Relaxed surfaces of NiAl (Pm-3m)

Miller indices refer to the conventional cell with roughly a = 2.9 Å. A slab's termination, or an adsorbate's site, needn't be the most stable one. Unless it was free, the lattice is the bulk crystal's, which may come from another functional.

A (100) slab (6 Al and 6 Ni atoms), relaxed in RPBE:
12
Lattice="2.9161 0 0 0 5.8322 0 0 0 22.7283" pbc="T T F"
Ni 0 0 7.136
Al 1.458 1.449 8.409
Al 1.458 4.383 8.409
Ni 0 2.916 9.838
Ni 0 0 9.986
Al 1.458 1.458 11.364
Al 1.458 4.374 11.364
Ni 0 2.916 12.742
Ni 0 0 12.89
Al 1.458 1.467 14.319
Al 1.458 4.365 14.319
Ni 0 2.916 15.593

A (100) slab with CH3 added as an adsorbate (18 Al, 1 C, 3 H and 18 Ni atoms), relaxed in RPBE with the first 21 atoms held:
40
Lattice="2.9161 5.8322 0 -5.8322 5.8322 0 0 0 22.7283" pbc="T T F"
Ni 0 0 5.886
Ni -2.916 5.832 5.886
Ni 0 5.832 5.886
Al -4.374 4.383 7.159
Al -1.458 4.383 7.159
Al 1.458 4.383 7.159
Al -4.374 7.281 7.159
Al -1.458 7.281 7.159
Al 1.458 7.281 7.159
Ni -2.916 2.916 8.588
Ni 0 2.916 8.588
Ni -2.916 8.748 8.588
Ni 0 0 8.736
Ni -2.916 5.832 8.736
Ni 0 5.832 8.736
Al -1.458 1.458 10.114
Al -4.374 4.374 10.114
Al -1.458 4.374 10.114
Al 1.458 4.374 10.114
Al -4.374 7.29 10.114
Al -1.458 7.29 10.114
Ni -2.912 2.916 11.488
Ni -0.008 2.919 11.546
Ni -2.91 8.746 11.531
Ni -2.894 5.804 11.648
Ni -0.025 5.862 11.644
Ni -2.916 11.662 11.62
Al 1.454 4.41 12.979
Al -4.372 7.25 12.98
Al -1.456 1.493 13.079
Al -1.454 4.356 13.099
Al -1.465 7.328 13.097
Al -1.462 10.158 13.08
Ni -2.901 2.917 14.372
Ni 0.163 2.916 14.353
Ni -3.127 8.748 14.357
C -4.293 8.73 16.011
H 0.42 2.901 16.212
H -3.934 7.821 16.515
H -3.926 9.626 16.534
